Relaxed structures from a DFT study of Mo(NH3)Cl5 adsorbed on Mo/N-terminated β-Mo2N(001)

They can include metastable forms and reference structures, such as a clean host or a free molecule. Learned potentials proposed many of the starting structures, and made any amorphous part.

A slab (Cl5H3Mo73N37, net moment 1 μB), relaxed in rev-vdW-DF2 with the first 72 atoms held:
118
Lattice="12.0037 0 0 -3.0009 9.0027 0 0 0 30" pbc="T T F"
Mo 1.511 1.5 6
Mo 7.512 1.5 6
Mo -1.49 4.501 6
Mo 4.511 4.501 6
Mo 1.51 7.502 6
Mo 7.512 7.502 6
N 0.01 0 6.094
N 6.012 0 6.094
N 3.011 3.001 6.094
N 9.013 3.001 6.094
N 0.01 6.002 6.094
N 6.012 6.002 6.094
Mo 4.511 1.5 6.189
Mo 10.513 1.5 6.189
Mo 1.511 4.501 6.189
Mo 7.512 4.501 6.189
Mo -1.49 7.502 6.189
Mo 4.511 7.502 6.189
Mo 3.011 0 7.997
Mo 9.013 0 7.997
Mo 0.01 3.001 7.997
Mo 6.012 3.001 7.997
Mo 3.011 6.002 7.997
Mo 9.013 6.002 7.997
N 1.511 1.5 8.091
N 7.512 1.5 8.091
N -1.49 4.501 8.091
N 4.511 4.501 8.091
N 1.51 7.502 8.091
N 7.512 7.502 8.091
Mo 0.01 0 8.185
Mo 6.012 0 8.185
Mo 3.011 3.001 8.185
Mo 9.013 3.001 8.185
Mo 0.01 6.002 8.185
Mo 6.012 6.002 8.185
Mo 4.511 1.5 9.993
Mo 10.513 1.5 9.993
Mo 1.511 4.501 9.993
Mo 7.512 4.501 9.993
Mo -1.49 7.502 9.993
Mo 4.511 7.502 9.993
N 3.011 0 10.088
N 9.013 0 10.088
N 0.01 3.001 10.088
N 6.012 3.001 10.088
N 3.011 6.002 10.088
N 9.013 6.002 10.088
Mo 1.511 1.5 10.182
Mo 7.512 1.5 10.182
Mo -1.49 4.501 10.182
Mo 4.511 4.501 10.182
Mo 1.51 7.502 10.182
Mo 7.512 7.502 10.182
Mo 0.01 0 11.99
Mo 6.012 0 11.99
Mo 3.011 3.001 11.99
Mo 9.013 3.001 11.99
Mo 0.01 6.002 11.99
Mo 6.012 6.002 11.99
N 4.511 1.5 12.084
N 10.513 1.5 12.084
N 1.511 4.501 12.084
N 7.512 4.501 12.084
N -1.49 7.502 12.084
N 4.511 7.502 12.084
Mo 3.011 0 12.178
Mo 9.013 0 12.178
Mo 0.01 3.001 12.178
Mo 6.012 3.001 12.178
Mo 3.011 6.002 12.178
Mo 9.013 6.002 12.178
Mo 7.523 7.489 13.94
N 0.014 5.989 14.039
N 6.012 6.002 14.043
N 0.004 0.001 14.083
N 6.014 0.01 14.051
N 3.01 2.994 14.086
N 9.005 3.009 14.058
Mo 1.512 7.503 14.089
Mo 1.482 1.486 14.215
Mo 7.485 1.515 14.171
Mo -1.474 4.522 14.191
Mo 4.542 4.506 14.186
Mo 7.491 4.476 14.239
Mo 4.532 1.52 14.267
Mo 10.53 1.544 14.264
Mo 1.483 4.485 14.28
Mo -1.476 7.533 14.257
Mo 4.493 7.472 14.252
Mo 9.051 0.032 15.947
N 7.453 7.511 15.95
Mo 6.093 0.001 16.042
Mo 0.007 3.015 16.021
Mo 5.989 2.978 15.981
Mo 9.011 3.016 16.043
Mo 3.029 5.995 15.968
Mo -0.021 8.921 16.008
Mo 2.994 2.997 16.073
Mo 5.962 5.927 16.069
Mo 8.961 6.041 16.071
Mo -0.064 6.067 16.086
Mo 0.028 0.072 16.156
N 1.591 7.488 16.172
N -1.478 4.481 16.337
N 1.543 1.536 16.387
N 7.509 1.545 16.351
N 4.473 4.454 16.378
Cl 10.501 0.386 18.096
Cl 7.487 5.606 18.101
Cl -0.475 7.525 18.074
Mo 9.072 7.498 18.756
Cl 1.001 0.265 20.05
Cl 10.022 5.71 20.014
H 6.591 7.471 20.134
N 7.579 7.492 20.405
H 7.788 6.667 20.98
H 7.758 8.333 20.968

A slab (Cl5H3Mo73N37, net moment 1.6 μB), relaxed in rev-vdW-DF2 with the first 72 atoms held:
118
Lattice="12.0037 0 0 -3.0009 9.0027 0 0 0 30" pbc="T T F"
Mo 1.511 1.5 6
Mo 7.512 1.5 6
Mo -1.49 4.501 6
Mo 4.511 4.501 6
Mo 1.51 7.502 6
Mo 7.512 7.502 6
N 0.01 0 6.094
N 6.012 0 6.094
N 3.011 3.001 6.094
N 9.013 3.001 6.094
N 0.01 6.002 6.094
N 6.012 6.002 6.094
Mo 4.511 1.5 6.189
Mo 10.513 1.5 6.189
Mo 1.511 4.501 6.189
Mo 7.512 4.501 6.189
Mo -1.49 7.502 6.189
Mo 4.511 7.502 6.189
Mo 3.011 0 7.997
Mo 9.013 0 7.997
Mo 0.01 3.001 7.997
Mo 6.012 3.001 7.997
Mo 3.011 6.002 7.997
Mo 9.013 6.002 7.997
N 1.511 1.5 8.091
N 7.512 1.5 8.091
N -1.49 4.501 8.091
N 4.511 4.501 8.091
N 1.51 7.502 8.091
N 7.512 7.502 8.091
Mo 0.01 0 8.185
Mo 6.012 0 8.185
Mo 3.011 3.001 8.185
Mo 9.013 3.001 8.185
Mo 0.01 6.002 8.185
Mo 6.012 6.002 8.185
Mo 4.511 1.5 9.993
Mo 10.513 1.5 9.993
Mo 1.511 4.501 9.993
Mo 7.512 4.501 9.993
Mo -1.49 7.502 9.993
Mo 4.511 7.502 9.993
N 3.011 0 10.088
N 9.013 0 10.088
N 0.01 3.001 10.088
N 6.012 3.001 10.088
N 3.011 6.002 10.088
N 9.013 6.002 10.088
Mo 1.511 1.5 10.182
Mo 7.512 1.5 10.182
Mo -1.49 4.501 10.182
Mo 4.511 4.501 10.182
Mo 1.51 7.502 10.182
Mo 7.512 7.502 10.182
Mo 0.01 0 11.99
Mo 6.012 0 11.99
Mo 3.011 3.001 11.99
Mo 9.013 3.001 11.99
Mo 0.01 6.002 11.99
Mo 6.012 6.002 11.99
N 4.511 1.5 12.084
N 10.513 1.5 12.084
N 1.511 4.501 12.084
N 7.512 4.501 12.084
N -1.49 7.502 12.084
N 4.511 7.502 12.084
Mo 3.011 0 12.178
Mo 9.013 0 12.178
Mo 0.01 3.001 12.178
Mo 6.012 3.001 12.178
Mo 3.011 6.002 12.178
Mo 9.013 6.002 12.178
N 6.006 0.002 14.029
Mo 7.505 1.513 14.049
N 9.013 3.006 14.029
N 6.011 5.997 14.028
Mo 7.52 7.49 14.033
N -2.985 9.001 14.028
N 3.01 3.002 14.076
N 0.01 6.001 14.075
Mo 1.488 1.482 14.183
Mo 4.53 4.526 14.183
Mo 10.494 4.479 14.182
Mo 1.532 7.52 14.182
Mo 4.527 1.498 14.275
Mo 10.527 1.512 14.279
Mo 1.51 4.502 14.271
Mo 7.512 4.503 14.296
Mo -1.508 7.506 14.275
Mo 4.498 7.489 14.279
Mo 3.01 0.001 15.971
Mo 0.047 3.038 15.97
Mo 6.012 2.984 15.957
Mo 2.974 5.965 15.97
Mo 9.011 6.02 15.955
Mo 6.014 8.999 15.974
Mo 0.004 0.059 16.11
N 7.498 1.513 16.128
Mo 3.026 2.987 16.061
Mo 9.063 2.999 16.104
Mo -0.005 6.017 16.06
Mo 5.958 6.004 16.11
N 7.526 7.489 16.104
Mo 3.014 8.949 16.105
N 1.532 1.52 16.334
N -1.472 4.519 16.33
N 4.491 4.484 16.334
N 1.489 7.485 16.331
Cl 11.515 0.126 18.508
Cl 9.198 2.517 18.517
Cl 5.897 6.496 18.5
Cl 3.502 8.812 18.528
Mo 9.005 0.012 18.898
H 7.271 1.77 20.31
N 7.964 1.078 20.611
Cl 6.917 8.07 20.936
H 7.512 0.372 21.2
H 8.677 1.537 21.186

A slab (Cl5H3Mo73N37, net moment 0.8 μB), relaxed in rev-vdW-DF2 with the first 72 atoms held:
118
Lattice="12.0037 0 0 -3.0009 9.0027 0 0 0 30" pbc="T T F"
Mo 1.511 1.5 6
Mo 7.512 1.5 6
Mo -1.49 4.501 6
Mo 4.511 4.501 6
Mo 1.51 7.502 6
Mo 7.512 7.502 6
N 0.01 0 6.094
N 6.012 0 6.094
N 3.011 3.001 6.094
N 9.013 3.001 6.094
N 0.01 6.002 6.094
N 6.012 6.002 6.094
Mo 4.511 1.5 6.189
Mo 10.513 1.5 6.189
Mo 1.511 4.501 6.189
Mo 7.512 4.501 6.189
Mo -1.49 7.502 6.189
Mo 4.511 7.502 6.189
Mo 3.011 0 7.997
Mo 9.013 0 7.997
Mo 0.01 3.001 7.997
Mo 6.012 3.001 7.997
Mo 3.011 6.002 7.997
Mo 9.013 6.002 7.997
N 1.511 1.5 8.091
N 7.512 1.5 8.091
N -1.49 4.501 8.091
N 4.511 4.501 8.091
N 1.51 7.502 8.091
N 7.512 7.502 8.091
Mo 0.01 0 8.185
Mo 6.012 0 8.185
Mo 3.011 3.001 8.185
Mo 9.013 3.001 8.185
Mo 0.01 6.002 8.185
Mo 6.012 6.002 8.185
Mo 4.511 1.5 9.993
Mo 10.513 1.5 9.993
Mo 1.511 4.501 9.993
Mo 7.512 4.501 9.993
Mo -1.49 7.502 9.993
Mo 4.511 7.502 9.993
N 3.011 0 10.088
N 9.013 0 10.088
N 0.01 3.001 10.088
N 6.012 3.001 10.088
N 3.011 6.002 10.088
N 9.013 6.002 10.088
Mo 1.511 1.5 10.182
Mo 7.512 1.5 10.182
Mo -1.49 4.501 10.182
Mo 4.511 4.501 10.182
Mo 1.51 7.502 10.182
Mo 7.512 7.502 10.182
Mo 0.01 0 11.99
Mo 6.012 0 11.99
Mo 3.011 3.001 11.99
Mo 9.013 3.001 11.99
Mo 0.01 6.002 11.99
Mo 6.012 6.002 11.99
N 4.511 1.5 12.084
N 10.513 1.5 12.084
N 1.511 4.501 12.084
N 7.512 4.501 12.084
N -1.49 7.502 12.084
N 4.511 7.502 12.084
Mo 3.011 0 12.178
Mo 9.013 0 12.178
Mo 0.01 3.001 12.178
Mo 6.012 3.001 12.178
Mo 3.011 6.002 12.178
Mo 9.013 6.002 12.178
N 6.002 0.007 14.045
N 12.001 0.001 14.035
N 3.007 3.022 14.045
N 9.019 2.993 14.046
Mo 1.514 1.509 14.094
Mo 7.512 1.472 14.132
N 0.004 6.001 14.052
N 6.006 5.996 14.054
Mo 1.539 7.506 14.142
Mo 7.486 7.492 14.139
Mo 10.523 1.512 14.241
Mo -1.474 4.483 14.166
Mo 4.506 4.512 14.169
Mo 4.507 7.506 14.245
Mo 4.492 1.539 14.256
Mo 1.474 4.483 14.255
Mo 7.498 4.481 14.252
Mo -1.48 7.51 14.257
Mo 0.018 8.98 15.947
Mo 0.062 3.023 15.99
Mo 6.006 3.022 15.969
Mo 8.993 3.051 16.034
Mo -0.031 6.021 16.048
Mo 9.026 5.994 15.963
Mo -2.987 8.965 16.021
Mo 2.884 3.017 16.093
Mo 3.049 6.05 16.069
Mo 5.971 6.068 16.135
Mo 3.061 8.996 16.119
Mo 6.002 8.998 16.053
N 1.502 1.413 16.184
N 7.516 1.566 16.224
N 1.474 7.51 16.241
N 7.566 7.474 16.237
N -1.484 4.498 16.331
N 4.497 4.452 16.264
Cl 1.251 3.364 18.173
Mo 4.593 7.629 18.161
Cl 9.334 0.32 18.477
Cl 2.885 5.992 18.531
Cl 5.859 0.332 18.552
Cl 6.25 5.857 18.575
N 4.654 7.688 20.43
H 4.07 6.944 20.824
H 5.611 7.557 20.767
H 4.307 8.586 20.78

A slab (Cl5H3Mo73N37, net moment 2.7 μB), relaxed in rev-vdW-DF2 with the first 72 atoms held:
118
Lattice="12.0037 0 0 -3.0009 9.0027 0 0 0 30" pbc="T T F"
Mo 1.511 1.5 6
Mo 7.512 1.5 6
Mo -1.49 4.501 6
Mo 4.511 4.501 6
Mo 1.51 7.502 6
Mo 7.512 7.502 6
N 0.01 0 6.094
N 6.012 0 6.094
N 3.011 3.001 6.094
N 9.013 3.001 6.094
N 0.01 6.002 6.094
N 6.012 6.002 6.094
Mo 4.511 1.5 6.189
Mo 10.513 1.5 6.189
Mo 1.511 4.501 6.189
Mo 7.512 4.501 6.189
Mo -1.49 7.502 6.189
Mo 4.511 7.502 6.189
Mo 3.011 0 7.997
Mo 9.013 0 7.997
Mo 0.01 3.001 7.997
Mo 6.012 3.001 7.997
Mo 3.011 6.002 7.997
Mo 9.013 6.002 7.997
N 1.511 1.5 8.091
N 7.512 1.5 8.091
N -1.49 4.501 8.091
N 4.511 4.501 8.091
N 1.51 7.502 8.091
N 7.512 7.502 8.091
Mo 0.01 0 8.185
Mo 6.012 0 8.185
Mo 3.011 3.001 8.185
Mo 9.013 3.001 8.185
Mo 0.01 6.002 8.185
Mo 6.012 6.002 8.185
Mo 4.511 1.5 9.993
Mo 10.513 1.5 9.993
Mo 1.511 4.501 9.993
Mo 7.512 4.501 9.993
Mo -1.49 7.502 9.993
Mo 4.511 7.502 9.993
N 3.011 0 10.088
N 9.013 0 10.088
N 0.01 3.001 10.088
N 6.012 3.001 10.088
N 3.011 6.002 10.088
N 9.013 6.002 10.088
Mo 1.511 1.5 10.182
Mo 7.512 1.5 10.182
Mo -1.49 4.501 10.182
Mo 4.511 4.501 10.182
Mo 1.51 7.502 10.182
Mo 7.512 7.502 10.182
Mo 0.01 0 11.99
Mo 6.012 0 11.99
Mo 3.011 3.001 11.99
Mo 9.013 3.001 11.99
Mo 0.01 6.002 11.99
Mo 6.012 6.002 11.99
N 4.511 1.5 12.084
N 10.513 1.5 12.084
N 1.511 4.501 12.084
N 7.512 4.501 12.084
N -1.49 7.502 12.084
N 4.511 7.502 12.084
Mo 3.011 0 12.178
Mo 9.013 0 12.178
Mo 0.01 3.001 12.178
Mo 6.012 3.001 12.178
Mo 3.011 6.002 12.178
Mo 9.013 6.002 12.178
N 6.008 6.003 14.029
Mo 7.507 7.488 14.04
N -2.985 9 14.039
N 6.011 0 14.071
N 3.01 3.004 14.074
N 9.006 3 14.054
Mo -1.485 4.496 14.143
N 0.01 6.005 14.06
Mo 1.507 1.471 14.175
Mo 7.508 1.496 14.17
Mo 4.528 4.523 14.169
Mo 1.52 7.495 14.174
Mo 4.505 1.504 14.273
Mo 10.504 1.502 14.259
Mo 1.508 4.506 14.268
Mo 7.501 4.511 14.279
Mo -1.501 7.517 14.272
Mo 4.505 7.489 14.279
Mo 3.029 0.003 15.981
Mo 9.086 0.041 15.974
Mo 0.031 3.03 15.959
Mo 6.011 2.983 15.976
Mo 8.981 3.02 16.042
Mo 2.991 5.998 15.979
Mo 9.032 6.017 15.999
Mo 5.994 0.002 16.064
Mo 11.962 0.097 16.076
Mo 2.987 2.986 16.065
Mo 0.002 6.018 16.052
Mo 5.932 5.961 16.108
N 7.506 7.452 16.093
N 1.525 1.49 16.346
N 7.504 1.497 16.333
N -1.465 4.467 16.281
N 4.464 4.455 16.314
N 1.507 7.495 16.353
Cl 10.49 0.454 18.195
Cl 9.18 6.122 18.488
Cl 5.785 6.151 18.576
Mo 7.533 7.499 19.76
H 7.522 4.931 20.83
Cl -2.689 8.475 20.922
Cl 5.831 8.494 21.029
N 7.572 5.867 21.244
H 8.438 5.937 21.79
H 6.78 5.986 21.884

A slab (Cl5H3Mo73N37, net moment 0.8 μB), relaxed in rev-vdW-DF2 with the first 72 atoms held:
118
Lattice="12.0037 0 0 -3.0009 9.0027 0 0 0 30" pbc="T T F"
Mo 1.511 1.5 6
Mo 7.512 1.5 6
Mo -1.49 4.501 6
Mo 4.511 4.501 6
Mo 1.51 7.502 6
Mo 7.512 7.502 6
N 0.01 0 6.094
N 6.012 0 6.094
N 3.011 3.001 6.094
N 9.013 3.001 6.094
N 0.01 6.002 6.094
N 6.012 6.002 6.094
Mo 4.511 1.5 6.189
Mo 10.513 1.5 6.189
Mo 1.511 4.501 6.189
Mo 7.512 4.501 6.189
Mo -1.49 7.502 6.189
Mo 4.511 7.502 6.189
Mo 3.011 0 7.997
Mo 9.013 0 7.997
Mo 0.01 3.001 7.997
Mo 6.012 3.001 7.997
Mo 3.011 6.002 7.997
Mo 9.013 6.002 7.997
N 1.511 1.5 8.091
N 7.512 1.5 8.091
N -1.49 4.501 8.091
N 4.511 4.501 8.091
N 1.51 7.502 8.091
N 7.512 7.502 8.091
Mo 0.01 0 8.185
Mo 6.012 0 8.185
Mo 3.011 3.001 8.185
Mo 9.013 3.001 8.185
Mo 0.01 6.002 8.185
Mo 6.012 6.002 8.185
Mo 4.511 1.5 9.993
Mo 10.513 1.5 9.993
Mo 1.511 4.501 9.993
Mo 7.512 4.501 9.993
Mo -1.49 7.502 9.993
Mo 4.511 7.502 9.993
N 3.011 0 10.088
N 9.013 0 10.088
N 0.01 3.001 10.088
N 6.012 3.001 10.088
N 3.011 6.002 10.088
N 9.013 6.002 10.088
Mo 1.511 1.5 10.182
Mo 7.512 1.5 10.182
Mo -1.49 4.501 10.182
Mo 4.511 4.501 10.182
Mo 1.51 7.502 10.182
Mo 7.512 7.502 10.182
Mo 0.01 0 11.99
Mo 6.012 0 11.99
Mo 3.011 3.001 11.99
Mo 9.013 3.001 11.99
Mo 0.01 6.002 11.99
Mo 6.012 6.002 11.99
N 4.511 1.5 12.084
N 10.513 1.5 12.084
N 1.511 4.501 12.084
N 7.512 4.501 12.084
N -1.49 7.502 12.084
N 4.511 7.502 12.084
Mo 3.011 0 12.178
Mo 9.013 0 12.178
Mo 0.01 3.001 12.178
Mo 6.012 3.001 12.178
Mo 3.011 6.002 12.178
Mo 9.013 6.002 12.178
N 6.008 0.021 14.045
N -0.002 6.003 14.035
N 6.003 6.008 14.045
N -2.985 8.994 14.047
N 3.005 3 14.052
N 9.007 2.995 14.054
Mo 4.539 4.505 14.141
Mo 10.487 4.491 14.139
Mo 1.514 7.511 14.094
Mo 7.512 7.473 14.132
Mo 1.527 1.482 14.166
Mo 7.507 1.512 14.169
Mo 7.508 4.505 14.245
Mo -1.481 7.513 14.241
Mo 4.475 1.482 14.255
Mo 10.499 1.481 14.252
Mo 1.521 4.509 14.257
Mo 4.493 7.541 14.256
Mo 3.019 5.979 15.947
Mo -0.01 0.05 16.034
Mo 3.063 0.022 15.99
Mo 9.007 0.021 15.969
Mo 0.023 2.993 15.963
Mo 2.97 3.02 16.048
Mo 0.014 5.964 16.021
Mo 5.885 0.016 16.093
Mo 6.05 3.049 16.069
Mo 8.972 3.067 16.135
Mo 6.062 5.995 16.119
Mo 9.003 5.997 16.053
N -1.437 4.473 16.237
N 4.475 4.509 16.241
N 1.502 7.414 16.184
N 7.517 7.568 16.224
N 1.517 1.497 16.331
N 7.498 1.451 16.265
Cl 4.252 0.363 18.173
Mo 7.593 4.629 18.161
Cl 5.886 2.991 18.531
Cl 9.334 6.322 18.477
Cl 9.25 2.857 18.576
Cl 5.858 6.335 18.551
N 7.651 4.692 20.431
H 7.045 3.967 20.825
H 8.604 4.533 20.77
H 7.331 5.601 20.777
